Relaxed structures from a DFT study of these cases:
- H2O adsorbed on a full inhibitor layer of hexamethyldisilazane (bound by SiMe3(NHSiMe3) → Si2C6H18N* + ½ H2; 1.9 per nm²) on bare Ru(0001)
- the reaction C6H18NSi2* + H2O → SiMe3(NHSiMe3) + OH* at a full inhibitor layer of hexamethyldisilazane (bound by SiMe3(NHSiMe3) → Si2C6H18N* + ½ H2; 1.9 per nm²) on bare Ru(0001)

They can include metastable forms and reference structures, such as a clean host or a free molecule. Learned potentials proposed many of the starting structures, and made any amorphous part.

A slab (C12H37N2ORu100Si4), relaxed in r2SCAN+rVV10 with the first 50 atoms held:
156
Lattice="13.485 0 0 -6.7425 11.6784 0 0 0 30" pbc="T T F"
Ru 0 1.557 6
Ru 2.697 1.557 6
Ru 5.394 1.557 6
Ru 8.091 1.557 6
Ru 10.788 1.557 6
Ru -1.348 3.893 6
Ru 1.348 3.893 6
Ru 4.045 3.893 6
Ru 6.742 3.893 6
Ru 9.44 3.893 6
Ru -2.697 6.228 6
Ru 0 6.228 6
Ru 2.697 6.228 6
Ru 5.394 6.228 6
Ru 8.091 6.228 6
Ru -4.045 8.564 6
Ru -1.348 8.564 6
Ru 1.348 8.564 6
Ru 4.045 8.564 6
Ru 6.742 8.564 6
Ru -5.394 10.9 6
Ru -2.697 10.9 6
Ru 0 10.9 6
Ru 2.697 10.9 6
Ru 5.394 10.9 6
Ru 1.348 0.779 8.126
Ru 4.045 0.779 8.126
Ru 6.742 0.779 8.126
Ru 9.44 0.779 8.126
Ru 12.136 0.779 8.126
Ru 0 3.114 8.126
Ru 2.697 3.114 8.126
Ru 5.394 3.114 8.126
Ru 8.091 3.114 8.126
Ru 10.788 3.114 8.126
Ru -1.348 5.45 8.126
Ru 1.348 5.45 8.126
Ru 4.045 5.45 8.126
Ru 6.742 5.45 8.126
Ru 9.44 5.45 8.126
Ru -2.697 7.786 8.126
Ru 0 7.786 8.126
Ru 2.697 7.786 8.126
Ru 5.394 7.786 8.126
Ru 8.091 7.786 8.126
Ru -4.045 10.121 8.126
Ru -1.348 10.121 8.126
Ru 1.348 10.121 8.126
Ru 4.045 10.121 8.126
Ru 6.742 10.121 8.126
Ru 8.089 1.549 10.249
Ru 5.404 1.559 10.24
Ru 10.789 1.56 10.248
Ru 4.057 3.889 10.228
Ru 6.736 3.888 10.232
Ru 9.453 3.882 10.238
Ru 8.085 6.24 10.236
Ru -4.044 8.566 10.245
Ru -1.356 8.565 10.216
Ru 0 1.554 10.253
Ru 2.692 1.557 10.253
Ru -1.348 3.9 10.273
Ru 1.347 3.896 10.265
Ru -2.687 6.232 10.28
Ru 0.001 6.221 10.275
Ru 2.699 6.228 10.26
Ru 5.387 6.235 10.26
Ru 1.357 8.566 10.25
Ru 4.048 8.569 10.255
Ru 6.739 8.565 10.257
Ru -5.397 10.909 10.253
Ru -2.694 10.901 10.256
Ru -0.003 10.902 10.258
Ru 2.703 10.903 10.258
Ru 5.392 10.904 10.251
Ru 4.049 0.748 12.296
Ru 1.353 0.76 12.299
Ru 6.75 0.779 12.299
Ru 9.433 0.785 12.308
Ru 12.127 0.764 12.296
Ru -0.002 3.098 12.322
Ru 2.717 3.115 12.321
Ru 5.358 3.101 12.348
Ru 8.093 3.149 12.303
Ru 10.8 3.076 12.292
Ru 4.054 5.446 12.336
Ru 6.795 5.447 12.309
Ru 9.422 5.438 12.281
Ru 1.358 5.476 12.304
Ru -2.684 7.816 12.326
Ru 0.027 7.799 12.311
Ru 2.711 7.803 12.3
Ru 5.397 7.8 12.302
Ru 8.088 7.832 12.295
Ru -4.081 10.149 12.297
Ru -1.353 10.134 12.34
Ru 1.385 10.148 12.299
Ru 4.045 10.122 12.31
Ru 6.753 10.118 12.303
Ru -1.352 5.451 12.403
O 7.984 4.635 13.879
C 4.19 3.778 14.034
C -1.403 8.439 13.957
H 3.117 3.41 14.232
H -0.317 8.081 14.173
H 4.15 4.894 14.283
H 0.46 2.979 14.373
H -1.409 9.488 14.367
H 7.517 4.175 14.631
H 6.972 2.251 14.713
H -2.505 5.06 14.741
H 1.71 5.44 14.819
N -1.668 5.646 14.815
H 8.849 6.724 14.83
H 4.497 0.604 15.033
H -1.171 2.531 14.991
C -0.238 3.043 15.239
Si -2.214 7.309 15.233
H 9.781 2.737 15.302
H -4.407 8.409 15.295
N 6.712 2.838 15.516
C -4.063 7.387 15.484
H 9.331 1.059 15.553
Si 4.972 2.983 15.576
H 3.075 1.368 15.744
C 1.155 5.713 15.729
H 1.054 6.799 15.711
C 4.166 1.312 15.802
Si -0.465 4.798 15.823
H 0.264 2.447 16.009
C 9.443 2.022 16.062
H 9.182 7.141 16.523
H 1.789 5.455 16.582
H 4.437 0.893 16.776
H 10.235 1.914 16.809
Si 7.846 2.595 16.837
H 4.928 5.098 16.893
C -1.523 7.918 16.873
H -1.791 8.979 16.934
C 4.567 4.077 17.038
H 8.529 4.958 16.985
H -0.439 7.854 16.974
H 3.484 4.121 17.173
H 7.055 0.361 17.554
H -2.136 4.376 17.613
C -1.08 4.661 17.589
C 8.13 4.229 17.695
H -1.986 7.423 17.728
H 4.995 3.694 17.968
C 7.233 1.316 18.055
H -0.52 3.876 18.105
H 7.218 4.649 18.122
H -0.966 5.579 18.164
H 6.302 1.618 18.54
H 8.855 4.118 18.507
H 7.972 1.145 18.843
